Relaxed surfaces of Co3Fe5Ni2 (R-3m)

Miller indices refer to the conventional cell with roughly a = 4.0 Å, c = 24.6 Å. A slab's termination, or an adsorbate's site, needn't be the most stable one. Unless it was free, the lattice is the bulk crystal's, which may come from another functional.

A (11-20) slab (18 Co, 30 Fe and 12 Ni atoms, net moment 133.9 μB), relaxed in r2SCAN:
60
Lattice="6.9537 0 0 2.3179 8.1987 0 0 0 24.1768" pbc="T T F"
Fe 2.309 0.821 6.983
Fe 6.949 2.477 7.002
Fe 4.636 4.099 7.036
Fe 2.323 5.722 7.002
Fe 6.962 7.378 6.983
Co 0 0 7.19
Ni 4.628 1.638 7.206
Co 2.317 3.268 7.198
Co 6.954 4.93 7.198
Ni 4.643 6.561 7.206
Ni 1.159 1.632 9.034
Ni 8.113 6.567 9.034
Co 3.477 0 9.065
Fe 5.804 0.809 9.067
Fe 3.468 2.485 9.079
Co 5.797 3.257 9.077
Fe 1.159 4.099 9.07
Co 3.474 4.942 9.077
Fe 5.803 5.714 9.079
Fe 3.467 7.389 9.067
Co 0 0 11.094
Fe 2.317 0.827 11.074
Ni 4.65 1.625 11.073
Fe 6.967 2.471 11.084
Co 2.321 3.267 11.094
Fe 4.636 4.099 11.081
Co 6.951 4.932 11.094
Fe 2.305 5.728 11.084
Ni 4.622 6.574 11.073
Fe 6.955 7.372 11.074
Co 3.477 0 13.083
Fe 5.793 0.827 13.102
Ni 1.173 1.625 13.104
Fe 3.49 2.471 13.092
Co 5.798 3.267 13.083
Fe 1.159 4.099 13.096
Co 3.474 4.932 13.083
Fe 5.782 5.728 13.092
Ni 8.099 6.574 13.104
Fe 3.478 7.372 13.102
Co 0 0 15.112
Fe 2.327 0.809 15.109
Ni 4.636 1.632 15.142
Fe 6.945 2.485 15.098
Co 2.321 3.257 15.099
Fe 4.636 4.099 15.107
Co 6.951 4.942 15.099
Fe 2.327 5.714 15.098
Ni 4.636 6.567 15.142
Fe 6.944 7.389 15.109
Co 3.477 0 16.987
Ni 1.151 1.638 16.971
Co 5.794 3.268 16.978
Co 3.478 4.93 16.978
Ni 8.12 6.561 16.971
Fe 1.159 4.099 17.141
Fe 5.786 0.821 17.194
Fe 3.472 2.477 17.175
Fe 5.8 5.722 17.175
Fe 3.485 7.378 17.194

A (1 0 -1 10) slab (18 Co, 30 Fe and 12 Ni atoms, net moment 134.1 μB), relaxed in r2SCAN:
60
Lattice="4.0147 0 0 0 14.1963 0 0 0 24.2471" pbc="T T F"
Fe 0 1.422 7.024
Fe 0 9.944 7.021
Fe 0 12.761 7.021
Fe 0 4.28 7.051
Fe 0 7.084 7.068
Co 2.007 2.819 7.233
Co 2.007 5.694 7.221
Ni 2.007 8.534 7.237
Ni 2.007 14.182 7.235
Co 2.007 11.35 7.251
Fe 2.007 1.428 9.101
Ni 0 2.826 9.084
Fe 2.007 4.262 9.082
Co 0 5.666 9.125
Fe 2.007 7.091 9.107
Co 0 8.53 9.101
Fe 2.007 9.934 9.134
Ni 0 11.355 9.083
Fe 2.007 12.767 9.113
Co 0 14.188 9.108
Ni 2.007 0.012 11.107
Fe 0 1.427 11.109
Co 2.007 2.841 11.126
Fe 0 4.249 11.115
Ni 2.007 5.673 11.119
Fe 0 7.105 11.104
Co 2.007 8.505 11.144
Fe 0 9.935 11.121
Co 2.007 11.365 11.116
Fe 0 12.764 11.128
Co 0 0.01 13.103
Fe 2.007 1.41 13.143
Ni 0 2.842 13.129
Fe 2.007 4.266 13.132
Co 0 5.675 13.121
Fe 2.007 7.088 13.138
Ni 0 8.503 13.14
Fe 2.007 9.947 13.119
Co 0 11.346 13.131
Fe 2.007 12.777 13.126
Fe 0 1.424 15.14
Co 2.007 2.849 15.122
Fe 0 7.087 15.146
Co 2.007 8.523 15.139
Fe 0 9.944 15.134
Fe 0 12.778 15.113
Co 2.007 14.181 15.147
Fe 0 4.253 15.165
Ni 2.007 5.689 15.163
Ni 2.007 11.357 15.164
Co 0 2.821 17.026
Co 0 5.696 17.014
Ni 0 8.53 17.012
Co 0 11.361 16.996
Ni 0 14.177 17.011
Fe 2.007 1.432 17.179
Fe 2.007 4.235 17.196
Fe 2.007 7.094 17.223
Fe 2.007 9.951 17.226
Fe 2.007 12.767 17.226

A (0001) slab (6 Co, 10 Fe and 4 Ni atoms, net moment 44.7 μB), relaxed in r2SCAN with the first 8 atoms held:
20
Lattice="4.0147 0 0 -2.0074 3.4768 0 0 0 29.6549" pbc="T T F"
Co 0 0 11.933
Fe 0 2.318 12.768
Co 2.007 1.159 13.603
Fe 0 0 14.386
Ni 0 2.318 15.269
Fe 2.007 1.159 16.036
Co 0 0 16.867
Fe 0 2.318 17.699
Ni 0 0 7.251
Fe 0 2.318 7.8
Co 2.007 1.159 8.673
Fe 0 0 9.481
Ni 0 2.318 10.279
Fe 2.007 1.159 11.143
Ni 2.007 1.159 18.513
Fe 0 0 19.344
Co 0 2.318 20.121
Fe 2.007 1.159 21.113
Co 0 0 21.696
Fe 0 2.318 22.467

A (10-17) slab (15 Co, 25 Fe and 10 Ni atoms, net moment 112.1 μB), relaxed in r2SCAN with the first 18 atoms held:
50
Lattice="4.0147 0 0 -2.0074 11.534 0 0 0 26.2606" pbc="T T F"
Fe 0 8.049 11.016
Ni 2.007 9.41 11.3
Fe 0 10.852 11.503
Co 0 0.69 11.776
Fe 2.007 2.099 12.013
Co 0 3.507 12.249
Fe 2.007 4.879 12.522
Ni 0 6.322 12.725
Fe 2.007 7.682 13.01
Co 0 9.089 13.249
Fe 2.007 10.495 13.487
Ni 2.007 0.321 13.772
Fe 0 1.764 13.975
Co 2.007 3.136 14.248
Fe 0 4.544 14.484
Co 2.007 5.953 14.721
Fe 0 7.325 14.994
Ni 2.007 8.767 15.197
Fe 0 8.878 7.161
Co 2.007 10.21 7.467
Fe 2.007 0.049 7.566
Ni 0 1.413 7.96
Fe 2.007 2.83 7.98
Co 0 4.17 8.444
Fe 2.007 5.577 8.45
Ni 0 6.959 8.868
Fe 2.007 8.324 8.868
Co 0 9.777 9.325
Fe 2.007 11.175 9.565
Co 2.007 1.082 9.788
Fe 0 2.455 10.062
Ni 2.007 3.864 10.249
Fe 0 5.238 10.527
Co 2.007 6.632 10.762
Fe 0 10.124 15.508
Co 0 0.016 15.721
Fe 2.007 1.402 15.968
Ni 0 2.781 16.242
Fe 2.007 4.183 16.424
Co 0 5.556 16.699
Fe 2.007 7.013 16.949
Co 0 8.412 17.228
Fe 2.007 9.848 17.528
Ni 0 11.24 17.599
Fe 0 1.055 18.031
Co 2.007 2.462 18.046
Fe 0 3.785 18.509
Ni 2.007 5.193 18.537
Fe 0 6.53 18.859
Co 2.007 7.946 19.009
